Relaxed structures from a DFT study of RhF6 adsorbed on Rh(111)

They can include metastable forms and reference structures, such as a clean host or a free molecule. Learned potentials proposed many of the starting structures, and made any amorphous part.

A slab (F6Rh65, net moment 1 μB), relaxed in rev-vdW-DF2 with the first 32 atoms held:
71
Lattice="10.7803 0 0 -5.3901 9.336 0 0 0 25" pbc="T T F"
Rh 0 1.556 6
Rh 2.695 1.556 6
Rh 5.39 1.556 6
Rh 8.085 1.556 6
Rh -1.347 3.89 6
Rh 1.347 3.89 6
Rh 4.043 3.89 6
Rh 6.738 3.89 6
Rh -2.695 6.224 6
Rh 0 6.224 6
Rh 2.695 6.224 6
Rh 5.39 6.224 6
Rh -4.043 8.558 6
Rh -1.348 8.558 6
Rh 1.348 8.558 6
Rh 4.043 8.558 6
Rh 1.347 0.778 8.2
Rh 4.043 0.778 8.2
Rh 6.738 0.778 8.2
Rh 9.433 0.778 8.2
Rh 0 3.112 8.2
Rh 2.695 3.112 8.2
Rh 5.39 3.112 8.2
Rh 8.085 3.112 8.2
Rh -1.347 5.446 8.2
Rh 1.347 5.446 8.2
Rh 4.043 5.446 8.2
Rh 6.738 5.446 8.2
Rh -2.695 7.78 8.2
Rh 0 7.78 8.2
Rh 2.695 7.78 8.2
Rh 5.39 7.78 8.2
Rh -0.006 0.01 10.357
Rh 2.691 0.004 10.359
Rh 5.385 0.002 10.362
Rh 8.079 0.004 10.359
Rh 4.036 2.338 10.362
Rh 6.733 2.338 10.362
Rh -1.35 2.35 10.378
Rh 1.339 2.351 10.379
Rh -2.687 4.667 10.378
Rh -0.006 4.671 10.402
Rh 2.676 4.666 10.379
Rh 5.385 4.67 10.359
Rh -4.041 7.001 10.356
Rh -1.342 6.996 10.379
Rh 1.332 6.996 10.378
Rh 4.031 7.002 10.357
Rh -0.005 1.529 12.52
Rh 2.698 1.543 12.523
Rh 8.071 1.545 12.522
Rh 5.385 1.559 12.527
Rh 4.055 3.894 12.523
Rh 6.71 3.894 12.523
Rh -2.735 6.247 12.523
Rh 2.716 6.242 12.52
Rh 5.381 6.233 12.523
Rh -4.055 8.561 12.523
Rh -1.365 8.579 12.523
Rh 1.35 8.576 12.522
Rh 4.037 8.561 12.524
Rh -1.382 3.88 12.562
Rh 1.369 3.878 12.566
Rh -0.008 6.258 12.562
F -1.445 3.867 14.625
F 1.386 3.865 14.631
F -0.025 6.324 14.625
Rh -0.031 4.688 15.802
F -0.035 3.125 16.817
F -1.389 5.475 16.808
F 1.323 5.472 16.816

A slab (F6Rh65), relaxed in rev-vdW-DF2 with the first 32 atoms held:
71
Lattice="10.7803 0 0 -5.3901 9.336 0 0 0 25" pbc="T T F"
Rh 0 1.556 6
Rh 2.695 1.556 6
Rh 5.39 1.556 6
Rh 8.085 1.556 6
Rh -1.347 3.89 6
Rh 1.347 3.89 6
Rh 4.043 3.89 6
Rh 6.738 3.89 6
Rh -2.695 6.224 6
Rh 0 6.224 6
Rh 2.695 6.224 6
Rh 5.39 6.224 6
Rh -4.043 8.558 6
Rh -1.348 8.558 6
Rh 1.348 8.558 6
Rh 4.043 8.558 6
Rh 1.347 0.778 8.2
Rh 4.043 0.778 8.2
Rh 6.738 0.778 8.2
Rh 9.433 0.778 8.2
Rh 0 3.112 8.2
Rh 2.695 3.112 8.2
Rh 5.39 3.112 8.2
Rh 8.085 3.112 8.2
Rh -1.347 5.446 8.2
Rh 1.347 5.446 8.2
Rh 4.043 5.446 8.2
Rh 6.738 5.446 8.2
Rh -2.695 7.78 8.2
Rh 0 7.78 8.2
Rh 2.695 7.78 8.2
Rh 5.39 7.78 8.2
Rh 5.385 0.004 10.346
Rh -0.005 4.669 10.328
Rh 1.346 2.333 10.355
Rh 4.037 2.341 10.361
Rh 6.733 2.34 10.36
Rh 9.424 2.335 10.356
Rh -2.692 4.671 10.403
Rh 2.683 4.671 10.401
Rh 5.386 4.67 10.372
Rh -4.029 6.979 10.409
Rh -1.353 7.002 10.357
Rh 1.344 7.002 10.357
Rh 4.02 6.98 10.409
Rh -2.681 9.323 10.387
Rh 2.672 9.323 10.387
Rh 5.386 9.321 10.355
Rh -0.007 1.523 12.506
Rh 2.68 1.567 12.523
Rh 5.382 1.597 12.516
Rh 8.086 1.563 12.518
Rh -1.351 3.883 12.518
Rh 1.341 3.885 12.519
Rh 4.041 3.888 12.536
Rh 6.724 3.889 12.533
Rh -0.008 6.213 12.453
Rh -4.061 8.568 12.535
Rh -1.382 8.6 12.515
Rh 1.359 8.598 12.518
Rh 4.043 8.567 12.53
Rh 5.383 6.225 12.552
Rh -2.698 6.233 12.653
Rh 2.682 6.23 12.653
F -0.001 4.163 14.231
F -0.005 8.162 14.171
F -2.042 6.185 14.767
F 2.013 6.188 14.77
Rh -0.015 6.183 15.089
F -0.03 4.894 16.445
F -0.023 7.51 16.408

A slab (F6Rh65), relaxed in rev-vdW-DF2 with the first 32 atoms held:
71
Lattice="10.7803 0 0 -5.3901 9.336 0 0 0 25" pbc="T T F"
Rh 0 1.556 6
Rh 2.695 1.556 6
Rh 5.39 1.556 6
Rh 8.085 1.556 6
Rh -1.347 3.89 6
Rh 1.347 3.89 6
Rh 4.043 3.89 6
Rh 6.738 3.89 6
Rh -2.695 6.224 6
Rh 0 6.224 6
Rh 2.695 6.224 6
Rh 5.39 6.224 6
Rh -4.043 8.558 6
Rh -1.348 8.558 6
Rh 1.348 8.558 6
Rh 4.043 8.558 6
Rh 1.347 0.778 8.2
Rh 4.043 0.778 8.2
Rh 6.738 0.778 8.2
Rh 9.433 0.778 8.2
Rh 0 3.112 8.2
Rh 2.695 3.112 8.2
Rh 5.39 3.112 8.2
Rh 8.085 3.112 8.2
Rh -1.347 5.446 8.2
Rh 1.347 5.446 8.2
Rh 4.043 5.446 8.2
Rh 6.738 5.446 8.2
Rh -2.695 7.78 8.2
Rh 0 7.78 8.2
Rh 2.695 7.78 8.2
Rh 5.39 7.78 8.2
Rh 2.695 0 10.356
Rh 5.382 0.001 10.356
Rh 1.363 2.326 10.393
Rh 4.037 2.338 10.354
Rh 6.713 2.325 10.395
Rh 9.428 2.337 10.362
Rh -2.7 4.694 10.395
Rh -0.002 4.692 10.396
Rh 2.692 4.671 10.36
Rh 5.387 4.67 10.361
Rh -1.352 7.009 10.356
Rh 1.343 7.005 10.353
Rh 4.038 7.003 10.36
Rh 6.731 7.005 10.354
Rh -5.376 9.326 10.393
Rh 2.673 9.326 10.396
Rh -0.017 1.566 12.534
Rh 2.672 1.59 12.549
Rh 5.393 1.588 12.55
Rh 8.089 1.564 12.533
Rh -1.353 3.883 12.533
Rh 1.335 3.892 12.532
Rh 4.035 3.918 12.517
Rh 6.742 3.887 12.525
Rh -2.722 6.206 12.55
Rh 0.014 6.203 12.546
Rh 2.711 6.215 12.517
Rh 5.362 6.216 12.517
Rh -4.084 8.561 12.549
Rh -1.354 8.562 12.473
Rh 1.373 8.557 12.546
Rh 4.035 8.568 12.532
F 4.04 1.245 14.286
F -3.101 7.549 14.286
F 0.382 7.56 14.289
Rh -1.36 8.565 15.114
F 2.62 0.043 16.032
F 5.434 0.044 16.042
F -1.363 6.943 16.042

A slab (F6Rh65), relaxed in rev-vdW-DF2 with the first 32 atoms held:
71
Lattice="10.7803 0 0 -5.3901 9.336 0 0 0 25" pbc="T T F"
Rh 0 1.556 6
Rh 2.695 1.556 6
Rh 5.39 1.556 6
Rh 8.085 1.556 6
Rh -1.347 3.89 6
Rh 1.347 3.89 6
Rh 4.043 3.89 6
Rh 6.738 3.89 6
Rh -2.695 6.224 6
Rh 0 6.224 6
Rh 2.695 6.224 6
Rh 5.39 6.224 6
Rh -4.043 8.558 6
Rh -1.348 8.558 6
Rh 1.348 8.558 6
Rh 4.043 8.558 6
Rh 1.347 0.778 8.2
Rh 4.043 0.778 8.2
Rh 6.738 0.778 8.2
Rh 9.433 0.778 8.2
Rh 0 3.112 8.2
Rh 2.695 3.112 8.2
Rh 5.39 3.112 8.2
Rh 8.085 3.112 8.2
Rh -1.347 5.446 8.2
Rh 1.347 5.446 8.2
Rh 4.043 5.446 8.2
Rh 6.738 5.446 8.2
Rh -2.695 7.78 8.2
Rh 0 7.78 8.2
Rh 2.695 7.78 8.2
Rh 5.39 7.78 8.2
Rh 2.691 0.025 10.395
Rh 5.388 0.024 10.396
Rh 8.082 0.003 10.36
Rh 10.777 0.002 10.361
Rh 1.341 2.337 10.354
Rh 4.038 2.341 10.356
Rh 6.733 2.337 10.354
Rh 9.428 2.335 10.36
Rh 0.015 4.658 10.393
Rh 2.696 4.668 10.357
Rh 5.382 4.669 10.357
Rh 8.063 4.658 10.396
Rh -1.352 7.005 10.362
Rh 1.364 6.994 10.393
Rh 4.037 7.006 10.354
Rh 6.713 6.993 10.395
Rh -0.028 1.548 12.517
Rh 5.404 1.535 12.547
Rh 8.101 1.546 12.517
Rh -1.355 3.9 12.532
Rh 1.307 3.893 12.549
Rh 4.036 3.893 12.474
Rh 6.763 3.888 12.547
Rh -2.692 6.232 12.533
Rh -0.017 6.234 12.534
Rh 2.672 6.258 12.549
Rh -4.038 8.555 12.525
Rh -1.353 8.551 12.533
Rh 1.335 8.56 12.532
Rh 4.035 8.586 12.517
Rh 2.669 1.537 12.55
Rh 5.393 6.256 12.55
F 2.291 2.881 14.287
F 5.772 2.89 14.291
F 4.042 5.911 14.286
Rh 4.032 3.896 15.116
F 4.027 2.277 16.048
F 2.621 4.712 16.033
F 5.433 4.711 16.046

A slab (F6Rh65, net moment 1 μB), relaxed in rev-vdW-DF2 with the first 32 atoms held:
71
Lattice="10.7803 0 0 -5.3901 9.336 0 0 0 25" pbc="T T F"
Rh 0 1.556 6
Rh 2.695 1.556 6
Rh 5.39 1.556 6
Rh 8.085 1.556 6
Rh -1.347 3.89 6
Rh 1.347 3.89 6
Rh 4.043 3.89 6
Rh 6.738 3.89 6
Rh -2.695 6.224 6
Rh 0 6.224 6
Rh 2.695 6.224 6
Rh 5.39 6.224 6
Rh -4.043 8.558 6
Rh -1.348 8.558 6
Rh 1.348 8.558 6
Rh 4.043 8.558 6
Rh 1.347 0.778 8.2
Rh 4.043 0.778 8.2
Rh 6.738 0.778 8.2
Rh 9.433 0.778 8.2
Rh 0 3.112 8.2
Rh 2.695 3.112 8.2
Rh 5.39 3.112 8.2
Rh 8.085 3.112 8.2
Rh -1.347 5.446 8.2
Rh 1.347 5.446 8.2
Rh 4.043 5.446 8.2
Rh 6.738 5.446 8.2
Rh -2.695 7.78 8.2
Rh 0 7.78 8.2
Rh 2.695 7.78 8.2
Rh 5.39 7.78 8.2
Rh 2.689 0.002 10.362
Rh 5.383 0.004 10.359
Rh 8.079 0.01 10.357
Rh 10.776 0.004 10.359
Rh 1.341 2.338 10.363
Rh 4.038 2.338 10.362
Rh -1.356 2.351 10.379
Rh 6.735 2.35 10.378
Rh -0.019 4.667 10.379
Rh 2.689 4.67 10.359
Rh 5.397 4.667 10.378
Rh 8.078 4.672 10.4
Rh -4.038 6.996 10.378
Rh -1.363 6.997 10.378
Rh 1.336 7.002 10.358
Rh 4.044 7.001 10.356
Rh 0.002 1.543 12.523
Rh 5.375 1.546 12.522
Rh 8.079 1.529 12.521
Rh 2.689 1.559 12.527
Rh 1.359 3.894 12.523
Rh 4.015 3.894 12.523
Rh 0.02 6.242 12.521
Rh 2.686 6.234 12.523
Rh 5.35 6.247 12.523
Rh -4.06 8.579 12.523
Rh -1.346 8.575 12.523
Rh 1.342 8.561 12.524
Rh 4.03 8.561 12.523
Rh -1.326 3.877 12.565
Rh 6.704 3.88 12.56
Rh -2.703 6.259 12.561
F -1.305 3.863 14.629
F 6.642 3.864 14.624
F -2.724 6.318 14.624
Rh 8.057 4.683 15.802
F 8.055 3.118 16.816
F -1.371 5.467 16.816
F 6.7 5.464 16.813
